Relaxed point defects in PdTe2Mg2 (I-42d)

Each is one defect in a periodic cell, named by the atoms that it adds and removes. Nearby atoms may have rearranged, and its site needn't be the most stable one. Unless it was free, the lattice is the bulk crystal's, which may come from another functional.

One Mg vacancy (Mg23Pd12Te24), relaxed in r2SCAN:
59
Lattice="3.0921 -9.2762 -6.1849 -9.2762 3.0921 -6.1849 21.6444 3.0921 6.1849" pbc="T T T"
Te -4.503 -4.634 -10.811
Mg -1.564 -1.476 -7.755
Te -4.639 -1.404 -7.758
Te 1.551 -7.603 -7.72
Te 4.631 -4.773 -7.747
Mg 7.713 -4.759 -7.688
Te -1.559 -4.71 -7.743
Mg 1.525 -4.71 -7.742
Pd 3.126 -3.123 -6.165
Pd 9.306 -3.052 -6.23
Pd 15.452 -3.104 -6.158
Mg 4.778 -4.702 -4.666
Mg 10.877 -4.678 -4.692
Te 7.644 -4.625 -4.657
Mg 1.453 -1.555 -4.655
Te 13.77 -4.651 -4.63
Te 1.415 -4.619 -4.626
Mg 7.64 -1.641 -4.587
Te 10.989 -1.566 -4.647
Te -1.421 -1.541 -4.63
Te 4.755 -1.545 -4.626
Mg 13.895 -1.548 -4.615
Te -4.739 1.55 -4.636
Te 1.4 1.545 -4.62
Mg -1.486 1.576 -4.605
Mg 4.727 1.598 -4.532
Pd 15.456 -6.194 -3.094
Pd 3.054 -0.02 -3.101
Pd 9.3 -0.015 -3.137
Pd 15.446 0.009 -3.082
Pd 9.331 -6.109 -3.039
Mg 20.098 -4.488 -1.598
Te 7.78 -1.685 -1.55
Mg 17.068 -1.616 -1.604
Mg 7.714 1.607 -1.571
Te 10.822 1.656 -1.564
Te 7.722 4.499 -1.562
Te 10.863 -4.515 -1.521
Mg 13.914 -4.543 -1.536
Te 16.982 -4.507 -1.542
Te 1.532 -1.675 -1.525
Te 13.918 -1.65 -1.503
Mg 4.614 -1.607 -1.519
Mg 10.833 -1.63 -1.538
Mg 1.609 1.617 -1.457
Te 4.63 1.631 -1.535
Mg 13.889 1.624 -1.538
Pd 6.24 -0.064 -0.067
Pd 12.34 0.002 0.04
Pd 18.514 0.046 0.023
Mg 20.18 -1.604 1.416
Te 16.886 -1.559 1.535
Te 7.804 1.544 1.543
Mg 10.655 1.557 1.538
Te 14.027 1.556 1.544
Mg 16.904 1.655 1.508
Mg 14.039 4.698 1.597
Pd 18.565 3.084 3.12
Mg 20.098 1.451 4.646
